Relaxed surfaces of Fe13Ge2 (C2/m)

Miller indices refer to the conventional cell with roughly a = 8.6 Å, b = 4.1 Å, c = 10.3 Å, beta = 98.0°. A slab's termination, or an adsorbate's site, needn't be the most stable one. Unless it was free, the lattice is the bulk crystal's, which may come from another functional.

A (11-1) slab (39 Fe and 6 Ge atoms, net moment 105.7 μB), relaxed in r2SCAN:
45
Lattice="4.7577 0 0 1.7635 10.6648 0 0 0 23.5566" pbc="T T F"
Ge 3.869 2.37 7.125
Fe 5.086 4.547 7.136
Fe 1.65 6.683 7.148
Fe 3.031 8.799 7.081
Fe 2.546 0.221 7.174
Fe 2.629 4.347 8.136
Fe 0.041 0.016 8.213
Fe 1.373 2.165 8.22
Fe 3.931 6.454 8.188
Fe 5.21 8.585 8.227
Fe 4.72 3.899 9.398
Fe 1.283 6.006 9.407
Fe 3.929 10.316 9.449
Fe 3.473 1.738 9.473
Ge 2.609 8.152 9.506
Fe 0.854 1.423 10.594
Ge 2.187 3.57 10.577
Fe 3.479 5.727 10.585
Fe 4.825 7.825 10.637
Fe 6.075 9.987 10.603
Fe 5.616 5.356 11.735
Fe 3.019 1.063 11.778
Fe 4.365 3.204 11.794
Fe 2.186 7.435 11.822
Fe 3.437 9.586 11.763
Fe 2.977 4.966 12.92
Fe 0.427 0.703 12.963
Fe 1.727 2.804 12.954
Fe 4.323 7.064 12.972
Ge 5.615 9.22 12.98
Fe 2.566 0.388 14.083
Fe 3.873 2.474 14.108
Ge 5.193 4.638 14.051
Fe 1.761 6.785 14.15
Fe 3.082 8.892 14.158
Fe 1.24 2.11 15.344
Fe 2.593 4.206 15.33
Fe 6.429 10.626 15.337
Fe 3.871 6.336 15.368
Fe 5.173 8.443 15.421
Fe 3.493 1.904 16.382
Fe 1.394 6.107 16.409
Fe 2.716 8.243 16.42
Ge 3.933 10.421 16.431
Fe 4.772 3.992 16.475

A (101) slab (52 Fe and 8 Ge atoms, net moment 138.1 μB), relaxed in r2SCAN with the first 21 atoms held:
60
Lattice="4.067 0 0 0 14.2851 0 0 0 26.4632" pbc="T T F"
Fe 2.034 3.423 11.329
Fe 2.034 8.21 11.397
Fe 2.034 13.015 11.356
Fe 0 2.158 11.991
Fe 0 6.946 11.97
Ge 0 11.685 11.994
Fe 2.034 0.851 12.583
Ge 2.034 5.609 12.581
Fe 2.034 10.348 12.604
Fe 0 4.279 13.218
Fe 0 9.084 13.177
Fe 0 13.87 13.245
Fe 2.034 3.008 13.824
Fe 2.034 12.504 13.797
Fe 2.034 7.798 13.852
Fe 0 1.738 14.43
Fe 0 6.432 14.403
Fe 0 11.218 14.471
Fe 2.034 9.954 15.044
Ge 2.034 0.408 15.068
Fe 2.034 5.166 15.065
Fe 0 12.63 7.281
Fe 2.034 11.202 7.743
Fe 2.034 1.679 7.805
Fe 2.034 6.406 7.855
Fe 0 5.093 8.316
Fe 0 10.041 8.365
Fe 0 0.448 8.451
Fe 2.034 13.43 8.819
Fe 2.034 3.977 8.947
Ge 2.034 8.719 8.882
Ge 0 2.665 9.394
Fe 0 7.303 9.381
Fe 0 12.124 9.532
Fe 2.034 1.295 10.137
Fe 2.034 6.067 10.138
Fe 2.034 10.861 10.19
Fe 0 9.473 10.719
Fe 0 4.78 10.776
Fe 0 14.272 10.792
Ge 0 8.639 15.649
Fe 0 3.865 15.662
Fe 0 13.347 15.704
Fe 2.034 12.097 16.214
Fe 2.034 2.598 16.329
Fe 2.034 7.31 16.277
Fe 0 1.207 16.865
Fe 0 6.055 16.864
Fe 0 10.803 17.007
Fe 2.034 9.437 17.453
Fe 2.034 4.771 17.627
Fe 2.034 14.184 17.646
Ge 0 3.379 18.169
Fe 0 8.184 18.164
Fe 0 12.912 18.165
Ge 2.034 11.601 18.617
Fe 2.034 2.137 18.666
Fe 2.034 6.96 18.69
Fe 0 0.873 19.206
Fe 0 5.669 19.175

A (11-2) slab (52 Fe and 8 Ge atoms, net moment 139 μB), relaxed in r2SCAN with the first 21 atoms held:
60
Lattice="4.7577 0 0 0.0251 12.2445 0 0 0 26.3884" pbc="T T F"
Fe 0.428 2.033 11.362
Ge 0.44 6.115 11.364
Fe 0.448 10.169 11.381
Fe 3.872 4.056 11.975
Fe 3.878 8.165 11.956
Ge 3.885 12.219 11.973
Fe 2.562 2.042 12.566
Fe 2.631 6.114 12.606
Fe 2.58 10.155 12.6
Fe 1.281 4.06 13.201
Fe 1.254 8.133 13.187
Fe 1.333 12.231 13.216
Fe 4.689 2.005 13.796
Fe 4.758 6.078 13.837
Fe 4.765 10.209 13.803
Fe 3.448 4.063 14.428
Ge 3.46 8.145 14.43
Fe 3.467 12.199 14.447
Ge 2.122 2.005 15.039
Fe 2.134 6.086 15.041
Fe 2.139 10.195 15.021
Fe 4.68 0.028 7.234
Fe 4.671 8.091 7.211
Fe 3.361 10.181 7.729
Fe 3.4 2.04 7.794
Fe 3.428 6.081 7.807
Ge 2.011 4.055 8.23
Fe 2.212 0.017 8.34
Fe 2.223 8.111 8.313
Fe 0.89 6.138 8.842
Ge 0.905 10.177 8.752
Fe 0.859 1.982 8.87
Fe 4.356 4.054 9.436
Fe 4.326 8.13 9.544
Fe 4.343 12.22 9.528
Fe 3.015 2.024 10.15
Fe 2.992 6.082 10.145
Fe 3.034 10.189 10.152
Fe 1.751 8.163 10.749
Fe 1.722 4.036 10.756
Fe 1.701 12.219 10.759
Fe 0.834 4.07 15.648
Fe 0.899 8.143 15.667
Fe 0.836 12.191 15.664
Fe 4.296 6.105 16.239
Fe 4.286 10.161 16.242
Fe 4.326 2.029 16.264
Fe 3.019 12.243 16.849
Fe 2.965 4.045 16.942
Fe 3.018 8.135 17.026
Fe 1.679 6.075 17.453
Fe 1.658 1.978 17.569
Ge 1.667 10.22 17.576
Fe 0.519 8.064 18.065
Fe 0.363 12.24 18.102
Ge 0.511 4.054 18.193
Fe 3.893 6.135 18.547
Fe 3.873 2.017 18.613
Fe 3.945 10.134 18.621
Fe 2.642 0.013 19.177
